Relaxed surfaces of Ag2MgSiS4 (I-42m)

Miller indices refer to the conventional cell with roughly a = 5.5 Å, c = 11.6 Å. A slab's termination, or an adsorbate's site, needn't be the most stable one. Unless it was free, the lattice is the bulk crystal's, which may come from another functional.

A (001) slab (6 Ag, 3 Mg, 12 S and 3 Si atoms), relaxed in r2SCAN:
24
Lattice="5.4681 0 0 0 5.4681 0 0 0 31.8086" pbc="T T F"
Ag 0 2.734 8.255
S 1.76 1.316 8.801
S 3.708 4.152 8.801
Mg 0 0 10.069
Si 2.734 2.734 10.097
S 4.006 1.556 11.36
S 1.462 3.912 11.36
Ag 2.734 0 12.928
Ag 0 2.734 13.077
S 1.243 1.203 14.646
S 4.225 4.265 14.646
Si 0 0 15.904
Mg 2.734 2.734 15.904
S 4.225 1.203 17.163
S 1.243 4.265 17.163
Ag 0 2.734 18.732
Ag 2.734 0 18.881
S 1.462 1.556 20.449
S 4.006 3.912 20.449
Mg 0 0 21.74
Si 2.734 2.734 21.712
S 3.708 1.316 23.008
S 1.76 4.152 23.008
Ag 0 2.734 23.554

A (001) slab (6 Ag, 3 Mg, 12 S and 3 Si atoms), relaxed in r2SCAN with the first 8 atoms held:
24
Lattice="5.4681 0 0 0 5.4681 0 0 0 30.1648" pbc="T T F"
Ag 2.734 0 13.003
Ag 0 2.734 13.003
S 1.511 1.511 14.647
S 3.957 3.957 14.647
Mg 0 0 15.904
Si 2.734 2.734 15.904
S 3.957 1.511 17.162
S 1.511 3.957 17.162
Ag 2.734 0 7.196
Ag 0 2.734 7.196
S 1.221 1.221 8.786
S 4.247 4.247 8.786
Si 0 0 10.089
Mg 2.734 2.734 10.092
S 4.245 1.224 11.322
S 1.224 4.245 11.322
Ag 2.734 0 18.88
Ag 0 2.734 18.88
S 1.234 1.234 20.414
S 4.234 4.234 20.414
Si 0 0 21.736
Mg 2.734 2.734 21.815
S 4.271 1.197 22.95
S 1.197 4.271 22.95

A (101) slab (12 Ag, 6 Mg, 24 S and 6 Si atoms), relaxed in r2SCAN with the first 18 atoms held:
48
Lattice="6.973 0 0 -2.6851 10.0605 0 0 0 29.2396" pbc="T T F"
Mg 4.829 0.914 12.147
Mg 0 5.944 12.147
S 2.598 0.222 12.977
S 4.742 5.253 12.977
Ag 1.343 2.4 13.383
Ag 3.487 7.43 13.383
S 5.876 2.11 14.049
S 1.047 7.14 14.049
Si 4.829 3.886 14.62
Si 0 8.916 14.62
S 2.823 3.411 15.19
S -2.006 8.441 15.19
Ag 6.172 0.342 15.856
Ag 1.343 5.372 15.856
S -1.097 4.769 16.262
S 1.047 9.8 16.262
Mg 2.685 1.828 17.093
Mg 4.829 6.858 17.093
S 1.934 9.07 7.823
S -0.14 4.371 7.926
Ag 3.48 1.033 8.672
S 1.143 1.448 8.908
S 2.999 6.084 8.889
Ag -1.561 6.092 8.953
Mg 6.108 0.294 9.132
Si 2.035 7.8 9.542
Si 0.088 3.23 9.574
S 5.065 2.404 10.204
S 0.047 7.535 10.299
Ag -1.111 9.742 10.71
Ag 3.538 4.593 10.828
S 3.199 8.883 11.138
S 1.083 3.902 11.354
S 0.454 1.209 17.891
S 2.608 6.191 18.107
Ag 1.194 8.471 18.429
Ag -0.563 3.519 18.46
S 3.889 2.997 18.858
S -1.293 8.09 19.04
Si 0.465 0.018 19.674
Si 2.757 4.613 19.681
Mg 3.541 7.394 20.178
S 2.707 9.596 20.184
Ag -0.797 5.85 20.297
Ag 3.445 1.122 20.408
S 0.869 4.115 20.41
S 3.864 5.378 21.328
S 1.348 0.553 21.423

A (103) slab (8 Ag, 4 Mg, 16 S and 4 Si atoms), relaxed in r2SCAN with the first 13 atoms held:
32
Lattice="5.4681 0 0 -2.734 10.0473 0 0 0 26.5631" pbc="T T F"
S 1.223 5.076 10.998
Ag 0 7.259 11.468
S 1.511 9.207 12.103
Mg 2.734 1.12 12.257
S 4.245 3.079 12.411
Ag 2.734 5.027 13.047
S -1.511 7.21 13.516
Si 2.734 8.935 13.836
S 1.223 0.613 14.157
Ag 0 2.795 14.626
S 1.511 4.743 15.261
Mg 0 6.703 15.415
S 1.511 8.663 15.57
S 1.24 6.163 7.312
S 1.066 9.646 7.538
Si 0.37 7.804 8.11
Ag 3.04 1.549 8.818
S 4.381 3.653 8.847
Mg 2.793 5.494 9.103
S -1.33 7.66 9.32
Ag 2.424 9.619 9.686
S 1.141 1.576 10.403
Si -0.024 3.372 10.653
Ag 2.556 0.478 16.507
S 3.996 2.755 16.67
Si 2.818 4.522 16.974
S -1.664 6.419 17.231
Ag 2.875 9.201 17.433
Mg 0.487 2.243 18.152
Ag 0.103 5.614 18.547
S 1.595 0.303 18.839
S 1.896 4.139 18.872

A (102) slab (12 Ag, 6 Mg, 24 S and 6 Si atoms), relaxed in r2SCAN:
48
Lattice="5.4681 0 0 0 15.9465 0 0 0 24.8232" pbc="T T F"
S 4.052 7.993 6.724
S 3.765 15.86 7.093
S 3.877 12.38 7.542
S 4.5 4.144 7.595
Mg 3.122 6.145 7.821
Ag 3.101 2.124 7.993
Ag 2.721 9.384 8.041
Si 3.03 14.173 7.985
Ag 5.401 8.268 8.774
Ag 5.238 0.398 9.118
S 1.364 14.287 9.234
Si 0.065 4.247 9.437
S 1.229 6.045 9.416
Mg 5.417 12.193 9.451
S 1.232 2.447 9.589
S 1.376 10.256 9.799
S 4.257 4.353 11.169
S 4.011 8.632 11.325
Ag 2.763 6.434 11.429
S 3.886 12.123 11.406
Mg 2.765 2.388 11.534
Si 2.725 10.316 11.476
Ag 2.708 14.37 11.45
S 4.273 0.418 11.564
Si 5.459 0.479 13.348
Mg 0.031 8.407 13.289
S 1.539 10.377 13.26
Ag 0.029 4.361 13.394
Ag 5.442 12.371 13.373
S 1.152 14.618 13.417
S 1.277 2.163 13.498
S 1.523 6.441 13.654
S 4.11 0.539 15.025
S 3.966 8.348 15.234
S 3.963 4.749 15.407
Si 2.799 6.548 15.386
Mg 2.683 14.549 15.373
S 4.099 12.454 15.59
Ag 2.504 10.397 15.705
Ag 2.667 2.527 16.049
Ag 5.455 1.41 16.782
Ag 0.367 8.671 16.83
Si 0.296 12.569 16.838
Mg 0.388 4.65 17.002
S 1.766 6.651 17.228
S 1.143 14.362 17.282
S 1.031 10.881 17.73
S 1.318 2.802 18.099
